Relaxed structures from a DFT study of these cases:
- Mg on Ga's site with added H near the interface of amorphous HfO2 on amorphous InGa3Zn2O8
- Mg on Ga's site near the interface of amorphous HfO2 on amorphous InGa3Zn2O8

They can include metastable forms and reference structures, such as a clean host or a free molecule. Learned potentials proposed many of the starting structures, and made any amorphous part.

A periodic cell (Ga29HHf40In10MgO160Zn20, charge +1, net moment 1 μB), relaxed in r2SCAN:
261
Lattice="11 0 0 0 11 0 0 0 25.96" pbc="T T T"
O 6.269 8.424 0.008
Ga 0.87 4.85 0.187
O 0.653 1.35 0.395
Ga 1.816 9.379 0.555
O 4.298 0.003 0.664
O 4.525 5.75 0.735
O 10.287 5.848 0.941
O 0.485 8.12 0.854
O 3.447 8.47 0.912
Zn 4.796 1.899 0.988
In 9.766 2.451 1.104
O 7.726 9.976 1.298
Zn 7.313 0.863 1.706
O 1.844 5.532 1.662
O 7.194 5.873 1.704
Zn 7.093 7.986 1.771
In 9.814 9.812 1.821
O 1.077 10.39 1.95
Ga 1.437 1.312 2.136
O 6.24 2.636 2.142
Zn 5.728 4.589 2.079
Ga 4.517 9.788 2.094
O 3.187 2.05 2.183
Ga 0.527 6.795 2.265
O 9.029 7.792 2.341
O 0.617 3.057 2.385
O 9.362 0.864 2.467
Ga 8.909 5.631 2.53
In 3.486 6.778 2.463
O 8.922 3.742 2.554
Zn 2.652 3.865 2.698
O 5.247 8.093 2.857
O 5.804 0.07 2.979
O 1.739 7.865 3.158
O 4.263 4.924 3.381
O 3.376 10.185 3.494
Zn 7.57 2.896 3.619
O 10.61 5.822 3.556
Zn 4.102 1.037 3.697
Ga 1.536 9.67 3.731
Ga 0.188 4.096 3.887
O 10.329 9.651 3.99
O 1.193 0.775 4.058
O 8.196 6.059 4.293
In 10.11 0.818 4.499
In 9.071 7.962 4.494
Ga 6.779 10.675 4.469
O 1.926 4.292 4.567
Ga 5.467 7.897 4.71
O 7.117 8.908 4.704
O 8.054 1.003 4.934
O 3.494 6.916 4.902
O 10.272 2.995 5.043
O 6.644 3.575 5.112
Ga 3.496 5.063 5.172
O 3.73 1.982 5.272
Ga 7.25 5.209 5.571
O 1.641 9.341 5.6
O 5.923 6.455 5.721
O 5.912 0.285 5.978
In 1.936 1.24 5.98
Ga 2.782 8.05 6.142
Zn 5.113 2.904 6.18
O 4.602 8.725 6.346
O 9.739 7.923 6.464
O 10.841 0.353 6.56
Zn 0.004 9.353 6.651
Ga 7.503 1.158 6.76
Ga 10.515 3.432 6.808
O 4.12 4.533 6.847
Ga 4.77 10.424 7.092
O 1.13 2.667 7.276
O 7.963 5.232 7.302
O 10.578 5.168 7.339
O 3.055 0.035 7.387
Zn 5.702 7.279 7.401
O 6.384 2.369 7.591
O 9.172 2.352 7.602
Ga 9.162 6.641 7.658
O 2.067 7.495 7.75
O 8.352 10.813 7.789
Ga 9.979 0.663 8.237
Zn 0.928 5.966 8.341
O 7.414 7.692 8.277
O 5.783 10.47 8.614
In 7.77 3.626 8.7
O 0.389 9.858 8.664
Ga 4.305 4.683 8.761
Ga 7.451 9.49 8.83
Zn 2.009 2.571 8.885
O 4.603 6.673 8.871
Ga 2.215 10.303 8.858
Zn 5.534 1.542 9.209
O 3.921 2.877 9.159
O 10.208 6.962 9.233
Ga 2.908 7.408 9.47
O 6.091 4.651 9.642
O 2.451 5.503 9.598
O 3.494 9.191 9.601
O 2.009 0.727 9.956
Ga 10.716 8.672 9.968
O 10 1.104 10.108
O 7.253 2.004 10.097
O 8.962 9.427 10.085
In 6.339 6.697 10.185
O 8.895 4.127 10.489
O 6.425 8.908 10.488
O 1.419 3.112 10.637
O 1.357 7.851 10.626
Ga 4.865 9.942 10.697
Mg 9.631 5.923 10.849
O 4.904 0.757 10.866
Ga 8.363 0.942 11.092
Zn 0.651 0.285 11.21
In 3.323 1.992 11.253
O 8.108 6.981 11.285
Ga 1.981 4.831 11.352
In 10.494 3.027 11.466
Zn 7.24 3.495 11.522
Ga 7.975 8.875 11.615
O 0.133 5.103 11.677
O 3.617 4.008 11.755
O 5.047 6.689 11.85
O 0.013 9.542 11.918
O 7.847 10.628 12.291
O 4.578 9.422 12.427
Ga 1.071 7.968 12.515
O 8.208 2.092 12.619
Ga 4.803 5.066 12.568
O 10.855 1.31 12.698
O 2.611 0.794 12.829
O 2.126 6.267 12.856
O 6.331 4.176 13.011
Zn 5.646 8.021 13.171
O 10.53 7.162 13.275
O 7.62 7.983 13.269
H 9.045 3.306 13.422
O 1.292 3.555 13.365
Zn 10.196 10.478 13.409
Zn 3.386 10.158 13.624
O 9.539 4.087 13.788
Hf 0.316 5.291 13.815
Hf 7.322 0.839 14.133
Hf 1.429 1.768 14.128
O 2.029 8.567 14.07
O 4.353 5.231 14.417
Zn 9.017 7.266 14.584
O 5.616 2.02 14.731
Hf 3.156 6.88 14.722
O 8.84 10.675 14.771
O 4.907 7.921 14.95
O 0.49 10.867 15.024
Hf 5.817 4.017 15.069
O 6.05 10.582 15.252
O 8.324 2.129 15.398
O 1.673 5.577 15.362
O 2.869 2.272 15.513
O 3.232 10.511 15.512
O 10.122 5.787 15.558
O 0.13 2.326 15.666
O 7.399 5.047 15.665
Hf 9.198 3.972 15.965
Hf 9.861 0.833 16.122
Hf 4.538 0.922 16.137
O 7.981 7.929 16.059
Hf 1.498 9.456 16.154
Hf 6.152 8.845 16.416
O 2.647 7.646 16.593
O 10.946 8.04 16.642
O 5.411 3.967 17.043
Hf 1.792 2.975 17.147
Hf 0.713 6.177 17.084
O 10.979 4.107 17.165
O 5.486 7.181 17.545
O 10.184 10.354 17.473
O 5.932 1.204 17.589
Hf 9.128 8.481 17.725
O 8.448 4.246 17.794
Hf 6.84 5.604 17.816
O 9.483 1.822 17.892
O 3.485 1.885 17.896
O 4.909 9.727 17.861
O 7.49 9.691 17.867
O 2.138 10.057 17.884
O 2.214 4.807 18.011
Hf 3.667 8.079 18.425
O 1.021 1.714 18.491
O 8.252 6.841 18.644
Hf 5.267 2.833 18.799
O 10.765 5.763 18.931
Hf 10.073 3.629 18.99
O 1.653 7.5 18.974
Hf 10.095 0.39 19.242
Hf 6.419 10.954 19.206
Hf 2.688 0.474 19.313
O 6.104 4.744 19.449
O 10.141 8.449 19.521
O 3.841 6.453 19.664
O 6.917 2.085 19.782
Hf 1.792 5.61 19.924
O 4.637 0.921 19.969
O 3.267 9.415 20.073
O 8.37 10.799 20.089
O 0.793 10.78 20.184
O 0.765 3.864 20.316
O 8.883 4.529 20.332
O 4.195 3.44 20.44
O 9.903 2.044 20.458
Hf 9.471 6.518 20.461
Hf 0.972 8.763 20.514
O 6.139 9.752 20.899
O 2.38 1.588 21.104
Hf 4.74 5.332 21.194
Hf 7.561 3.274 21.284
O 0.412 6.79 21.271
O 8.045 7.693 21.3
Hf 0.58 2.249 21.548
O 2.661 5.593 21.747
Hf 8.097 9.637 21.793
Hf 4.379 9.052 21.865
O 10.27 9.458 21.918
Hf 4.21 2.017 22.012
O 6.635 4.922 22.001
O 5.287 7.189 22.011
O 2.292 8.44 22.135
O 6.221 2.147 22.501
O 9.145 5.771 22.519
O 4.246 10.97 22.518
O 8.704 2.814 22.896
O 4.244 3.982 22.907
Hf 7.236 6.703 22.965
O 0.503 3.465 23.117
Hf 1.64 6.769 23.086
O 0.443 0.928 23.235
O 7.151 8.743 23.454
O 8.674 10.764 23.469
Hf 10.664 10.146 23.732
Hf 9.689 4.354 23.829
O 3.182 1.721 24.006
O 0.354 8.212 23.973
O 4.269 8.929 24.012
Hf 7.116 2.223 24.406
O 3.103 6.364 24.411
O 0.309 5.792 24.502
O 5.794 5.981 24.467
Hf 3.942 10.867 24.56
O 6.09 0.329 24.692
Hf 1.289 2.174 24.677
Hf 4.152 4.493 24.796
O 8.428 6.72 24.772
O 8.037 3.986 24.995
O 1.937 10.32 24.958
Hf 7.505 9.957 25.134
O 5.44 3.017 25.402
Hf 10.195 7.363 25.393
Hf 4.631 7.469 25.365
O 10.678 3.498 25.512
O 2.338 3.824 25.474
O 9.613 9.438 25.483
Zn 7.226 5.517 25.803
O 8.228 1.335 25.884

A periodic cell (Ga29HHf40In10MgO160Zn20, charge +2), relaxed in r2SCAN:
261
Lattice="11 0 0 0 11 0 0 0 25.96" pbc="T T T"
O 6.323 8.375 0.009
Ga 0.891 4.828 0.199
O 0.646 1.326 0.387
Ga 1.83 9.349 0.551
O 4.549 5.729 0.74
O 4.313 10.985 0.662
O 0.489 8.1 0.869
O 3.467 8.447 0.9
Zn 4.785 1.888 0.983
O 10.299 5.829 0.961
In 9.76 2.428 1.099
O 7.696 9.949 1.319
Zn 7.287 0.836 1.718
O 1.863 5.508 1.674
O 7.206 5.853 1.701
Zn 7.102 7.951 1.765
In 9.832 9.788 1.807
O 1.096 10.374 1.942
Ga 1.433 1.296 2.131
Zn 5.73 4.57 2.076
Ga 4.524 9.768 2.089
O 3.186 2.033 2.183
O 6.242 2.612 2.154
Ga 0.547 6.765 2.277
O 8.999 7.778 2.328
O 0.613 3.041 2.386
O 9.344 0.829 2.454
Ga 8.918 5.594 2.534
In 3.504 6.763 2.455
O 8.899 3.707 2.553
Zn 2.663 3.846 2.709
O 5.263 8.077 2.848
O 5.809 0.061 2.982
O 1.752 7.85 3.154
O 4.274 4.904 3.389
O 3.389 10.16 3.493
O 10.609 5.8 3.562
Zn 4.083 1.011 3.7
Zn 7.577 2.844 3.653
Ga 1.538 9.658 3.724
Ga 0.198 4.073 3.9
O 10.329 9.62 3.956
O 1.186 0.753 4.055
O 8.186 6.031 4.29
In 10.095 0.779 4.49
In 9.06 7.945 4.484
Ga 6.762 10.652 4.489
O 1.933 4.285 4.569
Ga 5.462 7.877 4.711
O 7.108 8.887 4.705
O 8.027 0.996 4.918
O 3.499 6.923 4.885
O 10.268 2.954 5.022
O 6.652 3.53 5.155
Ga 3.499 5.075 5.175
O 3.696 1.957 5.271
Ga 7.238 5.188 5.575
O 1.644 9.348 5.593
O 5.892 6.415 5.707
O 5.888 0.27 5.99
In 1.904 1.209 6.002
Ga 2.788 8.058 6.13
Zn 5.067 2.896 6.166
O 9.747 7.902 6.43
O 4.605 8.713 6.357
O 10.796 0.316 6.537
Zn 0.019 9.314 6.666
Ga 7.469 1.17 6.758
Ga 10.466 3.39 6.794
O 4.089 4.516 6.853
Ga 4.754 10.408 7.118
O 1.067 2.614 7.308
O 10.535 5.129 7.285
O 7.924 5.222 7.315
O 3.043 0.03 7.403
Zn 5.672 7.231 7.401
O 9.076 2.318 7.542
O 6.287 2.349 7.61
Ga 9.116 6.657 7.633
O 2.072 7.472 7.719
O 8.284 10.781 7.758
Ga 9.917 0.616 8.197
Zn 0.905 5.96 8.236
O 7.39 7.691 8.204
O 0.4 9.83 8.642
In 7.736 3.613 8.697
O 5.734 10.493 8.672
Ga 4.232 4.665 8.772
Ga 7.445 9.451 8.837
O 4.575 6.652 8.886
Ga 2.199 10.316 8.886
Zn 1.839 2.572 8.98
O 10.252 6.947 9.137
Zn 5.431 1.587 9.215
O 3.814 2.856 9.201
O 2.408 5.468 9.546
Ga 2.873 7.398 9.461
O 6.021 4.594 9.647
O 3.478 9.186 9.595
O 1.978 0.737 9.987
O 9.92 1.028 10.024
O 7.168 1.963 10.041
Ga 10.721 8.647 9.951
O 8.951 9.316 10.043
In 6.305 6.648 10.2
O 8.852 4.044 10.502
O 6.412 8.875 10.477
O 1.363 7.844 10.624
Ga 4.879 9.951 10.625
O 1.263 3.111 10.731
Mg 9.603 5.855 10.659
O 4.835 0.789 10.865
Ga 8.323 0.915 11.021
Zn 0.509 0.354 11.128
O 8.1 6.865 11.166
In 3.223 2.03 11.318
Ga 1.875 4.853 11.297
Zn 7.139 3.453 11.486
Ga 7.987 8.716 11.611
O 0.094 5.261 11.68
In 10.342 3.143 11.84
O 3.51 4.073 11.793
O 4.995 6.772 11.87
O 10.991 9.558 11.852
O 7.973 10.556 12.22
O 4.604 9.576 12.429
O 8.057 2.024 12.545
Ga 1.055 8.064 12.524
Ga 4.725 5.138 12.583
O 10.765 1.245 12.69
O 2.573 0.909 12.937
O 2.1 6.362 12.895
O 6.28 4.233 12.959
Zn 5.659 8.135 13.152
Zn 9.898 10.48 13.202
O 1.018 3.583 13.403
H 8.569 4.721 13.362
O 10.521 7.327 13.394
O 7.558 8.196 13.356
O 9.406 4.294 13.608
Zn 3.338 10.24 13.637
Hf 0.326 5.464 13.836
Hf 7.226 0.87 14.11
O 2.028 8.672 14.075
Hf 1.26 1.77 14.208
O 4.354 5.293 14.439
Zn 8.939 7.441 14.551
O 5.468 2.027 14.661
Hf 3.159 6.967 14.731
O 8.745 10.667 14.749
O 4.902 8.005 14.932
Hf 5.8 4.019 15.04
O 0.456 10.991 15.155
O 5.991 10.62 15.294
O 8.099 2.126 15.41
O 10.665 2.405 15.397
O 1.706 5.636 15.364
O 2.665 2.33 15.594
O 7.396 5.035 15.589
O 10.16 5.757 15.588
O 3.199 10.568 15.551
Hf 9.223 3.931 15.882
Hf 9.718 0.807 16.104
Hf 4.528 0.945 16.146
O 7.963 7.84 16.153
Hf 1.448 9.525 16.205
Hf 6.169 8.857 16.42
O 2.637 7.704 16.602
O 10.943 8.04 16.66
O 5.411 3.932 17.003
O 0.078 4.021 17.139
Hf 0.722 6.179 17.07
Hf 1.918 3.049 17.317
O 5.477 7.181 17.503
O 10.228 10.346 17.482
O 5.946 1.193 17.6
O 8.508 4.269 17.709
Hf 6.887 5.64 17.742
Hf 9.152 8.48 17.748
O 7.534 9.736 17.835
O 9.465 1.808 17.897
O 3.538 1.888 17.95
O 4.955 9.711 17.915
O 2.173 10.057 17.927
O 2.289 4.905 18.041
Hf 3.669 8.103 18.422
O 1.035 1.706 18.522
O 8.254 6.841 18.675
Hf 5.337 2.847 18.793
Hf 10.086 3.612 18.939
O 10.779 5.749 18.901
O 1.663 7.528 19.01
Hf 10.131 0.397 19.235
Hf 6.448 10.947 19.211
Hf 2.717 0.461 19.357
O 6.107 4.787 19.369
O 10.152 8.434 19.548
O 3.866 6.504 19.695
O 6.966 2.086 19.79
Hf 1.804 5.644 19.945
O 4.677 0.917 20.008
O 3.288 9.431 20.104
O 8.408 10.784 20.097
O 0.812 10.783 20.214
O 0.797 3.865 20.279
O 8.883 4.511 20.272
O 4.243 3.439 20.424
Hf 9.484 6.489 20.443
O 9.905 2.059 20.466
Hf 0.979 8.768 20.544
O 6.177 9.738 20.92
O 2.4 1.607 21.12
Hf 4.781 5.327 21.155
Hf 7.646 3.239 21.297
O 0.426 6.772 21.285
O 8.083 7.677 21.315
Hf 0.593 2.274 21.543
O 2.697 5.583 21.754
Hf 8.134 9.622 21.795
Hf 4.409 9.034 21.863
O 10.301 9.449 21.945
Hf 4.246 2 21.992
O 6.669 4.891 21.961
O 5.332 7.169 22.026
O 2.313 8.421 22.156
O 6.257 2.13 22.506
O 9.161 5.703 22.474
O 4.253 10.951 22.52
O 8.732 2.794 22.945
O 4.275 3.963 22.894
Hf 7.263 6.664 22.942
O 0.504 3.472 23.125
Hf 1.656 6.751 23.09
O 0.458 0.923 23.23
O 7.217 8.702 23.482
O 8.693 10.758 23.484
Hf 10.691 10.14 23.751
Hf 9.684 4.366 23.872
O 3.194 1.709 24.017
O 0.364 8.195 23.991
O 4.308 8.912 24.019
Hf 7.122 2.186 24.405
O 3.128 6.345 24.418
O 0.335 5.779 24.525
O 5.819 5.946 24.465
Hf 3.943 10.852 24.553
O 6.091 0.301 24.679
Hf 1.295 2.166 24.671
O 8.492 6.578 24.738
Hf 4.164 4.462 24.777
O 1.938 10.29 24.952
O 8.055 3.912 25.063
Hf 7.517 9.947 25.12
O 5.449 2.991 25.404
Hf 10.208 7.339 25.402
Hf 4.654 7.438 25.351
O 10.694 3.483 25.529
O 2.354 3.808 25.478
O 9.609 9.41 25.506
Zn 7.225 5.466 25.803
O 8.207 1.256 25.912

A periodic cell (Ga29HHf40In10MgO160Zn20), relaxed in r2SCAN:
261
Lattice="11 0 0 0 11 0 0 0 25.96" pbc="T T T"
O 6.274 8.39 0.004
Ga 0.859 4.841 0.186
O 0.625 1.329 0.379
Ga 1.802 9.354 0.546
O 4.509 5.736 0.731
O 4.274 10.984 0.661
O 0.501 8.071 0.832
O 10.266 5.828 0.946
O 3.435 8.451 0.905
Zn 4.765 1.883 0.983
In 9.734 2.432 1.09
O 7.687 9.961 1.315
Zn 7.278 0.85 1.711
O 1.823 5.506 1.672
O 7.169 5.852 1.702
Zn 7.068 7.962 1.773
In 9.78 9.806 1.813
O 1.042 10.366 1.935
Ga 1.401 1.289 2.128
O 6.216 2.611 2.137
Zn 5.704 4.564 2.075
Ga 4.492 9.767 2.089
O 3.154 2.022 2.177
Ga 0.5 6.769 2.266
O 9.014 7.772 2.319
O 0.586 3.03 2.382
O 9.334 0.853 2.465
O 8.891 3.715 2.548
Ga 8.886 5.601 2.52
In 3.461 6.757 2.452
Zn 2.619 3.836 2.692
O 5.222 8.07 2.846
O 5.762 0.052 2.982
O 1.706 7.846 3.154
O 4.232 4.89 3.367
O 3.34 10.155 3.482
Zn 7.549 2.861 3.622
O 10.581 5.794 3.557
Zn 4.05 1.004 3.701
Ga 1.497 9.655 3.722
Ga 0.154 4.065 3.886
O 10.3 9.63 3.966
O 1.167 0.752 4.059
O 8.163 6.034 4.279
In 10.078 0.785 4.496
In 9.042 7.94 4.468
Ga 6.738 10.647 4.468
O 1.89 4.264 4.56
Ga 5.442 7.87 4.697
O 7.089 8.88 4.682
O 8.015 0.966 4.934
O 3.468 6.888 4.869
O 10.226 2.957 5.027
O 6.6 3.546 5.097
Ga 3.462 5.037 5.153
O 3.682 1.96 5.269
Ga 7.216 5.175 5.556
O 1.606 9.315 5.584
O 5.894 6.426 5.705
O 5.868 0.239 5.979
In 1.898 1.227 6.008
Ga 2.75 8.024 6.106
Zn 5.067 2.883 6.174
O 4.566 8.69 6.321
O 9.701 7.899 6.429
O 10.802 0.311 6.542
Zn 10.994 9.3 6.665
Ga 7.46 1.107 6.769
Ga 10.432 3.376 6.8
O 4.076 4.517 6.825
Ga 4.733 10.375 7.104
O 1.048 2.634 7.303
O 10.53 5.123 7.287
O 7.938 5.177 7.279
Zn 5.634 7.233 7.385
O 3.02 10.997 7.385
O 6.316 2.316 7.58
O 9.084 2.284 7.571
Ga 9.129 6.602 7.604
O 2.02 7.45 7.695
O 8.305 10.731 7.777
Ga 9.929 0.591 8.21
Zn 0.905 5.913 8.256
O 7.368 7.622 8.263
O 0.357 9.826 8.649
O 5.758 10.377 8.614
In 7.703 3.584 8.708
Ga 4.196 4.651 8.752
O 4.513 6.659 8.849
Ga 7.425 9.414 8.842
Ga 2.176 10.317 8.883
Zn 1.771 2.632 9.001
O 3.764 2.857 9.13
O 10.213 6.96 9.134
Zn 5.43 1.545 9.177
Ga 2.826 7.383 9.435
O 5.999 4.635 9.547
O 2.363 5.455 9.569
O 3.441 9.164 9.572
O 1.926 0.748 9.954
O 9.885 0.972 10.046
Ga 10.702 8.657 9.984
O 7.12 2.032 10.11
In 6.273 6.659 10.119
O 8.919 9.291 10.138
O 8.882 4.043 10.469
O 6.414 8.834 10.492
Mg 9.682 5.793 10.606
O 1.327 7.827 10.599
Ga 4.838 9.889 10.664
O 4.786 0.702 10.763
O 1.219 3.089 10.778
Ga 8.288 0.968 11.024
Zn 0.477 0.427 11.137
In 3.269 2 11.213
O 8.114 6.736 11.2
Ga 1.883 4.799 11.384
Zn 7.271 3.497 11.568
O 3.578 4.04 11.673
O 0.092 5.248 11.73
Ga 7.917 8.935 11.689
O 5.136 6.685 11.866
O 0.069 9.595 11.861
In 10.295 3.15 12.002
H 7.879 6.632 12.143
O 7.646 10.713 12.228
O 4.53 9.372 12.389
O 8.341 2.092 12.542
Ga 4.754 5.072 12.531
Ga 1.143 8.043 12.496
O 10.986 1.298 12.811
O 2.168 6.358 12.843
O 2.823 0.925 12.937
O 6.282 4.168 12.99
Zn 5.695 8.069 13.197
O 7.644 8.089 13.278
O 1.346 3.682 13.409
O 10.605 7.375 13.386
Zn 10.38 10.431 13.465
Zn 3.469 10.216 13.641
O 9.729 4.191 13.815
Hf 0.305 5.482 13.858
Hf 7.413 0.858 14.106
Hf 1.57 1.896 14.133
O 2.104 8.641 14.07
O 4.317 5.261 14.376
Zn 9.025 7.513 14.574
O 5.725 2.048 14.716
Hf 3.188 6.942 14.71
O 8.919 10.694 14.722
O 4.94 7.962 14.967
Hf 5.751 4.04 15.054
O 0.529 10.804 15.052
O 6.125 10.627 15.272
O 8.464 2.157 15.36
O 1.69 5.684 15.38
O 3.04 2.433 15.521
O 3.303 10.587 15.537
O 7.338 5.093 15.602
O 10.098 5.964 15.613
O 0.404 2.183 15.794
Hf 9.145 4.117 15.808
Hf 9.934 0.858 16.117
Hf 4.599 0.999 16.122
O 7.979 7.959 16.118
Hf 1.571 9.475 16.16
Hf 6.17 8.883 16.435
O 2.713 7.7 16.608
O 10.995 8.124 16.701
O 5.415 3.956 17.037
O 10.962 4.132 17.058
Hf 0.69 6.219 17.079
Hf 1.831 2.998 17.163
O 5.491 7.193 17.548
O 10.118 10.395 17.508
O 5.948 1.213 17.618
O 8.442 4.277 17.722
Hf 9.139 8.51 17.747
Hf 6.847 5.625 17.814
O 9.515 1.839 17.896
O 3.497 1.885 17.908
O 4.939 9.722 17.931
O 7.49 9.704 17.918
O 2.139 10.125 17.9
O 2.187 4.836 18.021
Hf 3.69 8.086 18.44
O 1.041 1.806 18.586
O 8.242 6.858 18.666
Hf 5.276 2.847 18.809
Hf 10.056 3.655 18.902
O 10.754 5.778 18.906
O 1.659 7.526 18.988
Hf 6.406 10.948 19.229
Hf 10.068 0.428 19.266
Hf 2.67 0.513 19.33
O 6.075 4.772 19.431
O 10.138 8.451 19.548
O 3.843 6.464 19.678
O 6.917 2.1 19.799
Hf 1.781 5.632 19.923
O 4.628 0.938 20.001
O 3.252 9.427 20.096
O 8.358 10.816 20.131
O 0.772 10.799 20.192
O 0.722 3.918 20.333
O 8.852 4.538 20.265
O 4.182 3.447 20.435
Hf 9.465 6.51 20.445
O 9.848 2.096 20.47
Hf 0.971 8.781 20.517
O 6.135 9.749 20.936
O 2.36 1.615 21.143
Hf 4.741 5.325 21.184
Hf 7.619 3.258 21.285
O 0.407 6.8 21.271
O 8.049 7.689 21.313
Hf 0.554 2.302 21.532
O 2.658 5.596 21.748
Hf 8.098 9.632 21.812
Hf 4.366 9.047 21.867
O 10.262 9.474 21.936
Hf 4.209 2.013 22.003
O 6.64 4.901 21.985
O 5.292 7.183 22.018
O 2.279 8.442 22.155
O 6.227 2.14 22.502
O 9.14 5.724 22.476
O 4.222 10.964 22.522
O 8.704 2.81 22.938
O 4.24 3.973 22.904
Hf 7.235 6.678 22.945
O 0.476 3.481 23.13
Hf 1.625 6.763 23.078
O 0.421 0.936 23.229
O 7.187 8.711 23.488
O 8.661 10.765 23.493
Hf 10.656 10.153 23.744
Hf 9.655 4.377 23.868
O 3.166 1.715 24.023
O 0.32 8.203 23.97
O 4.268 8.922 24.015
Hf 7.102 2.201 24.403
O 3.094 6.356 24.407
O 0.305 5.789 24.514
O 5.786 5.961 24.462
Hf 3.918 10.86 24.557
O 6.062 0.312 24.689
Hf 1.265 2.174 24.665
O 8.459 6.596 24.738
Hf 4.135 4.477 24.789
O 1.911 10.294 24.948
O 8.022 3.936 25.049
Hf 7.487 9.956 25.147
O 5.42 3.001 25.403
Hf 10.18 7.354 25.396
Hf 4.625 7.452 25.353
O 10.666 3.491 25.523
O 2.324 3.817 25.476
O 9.593 9.416 25.505
Zn 7.193 5.485 25.804
O 8.204 1.284 25.884
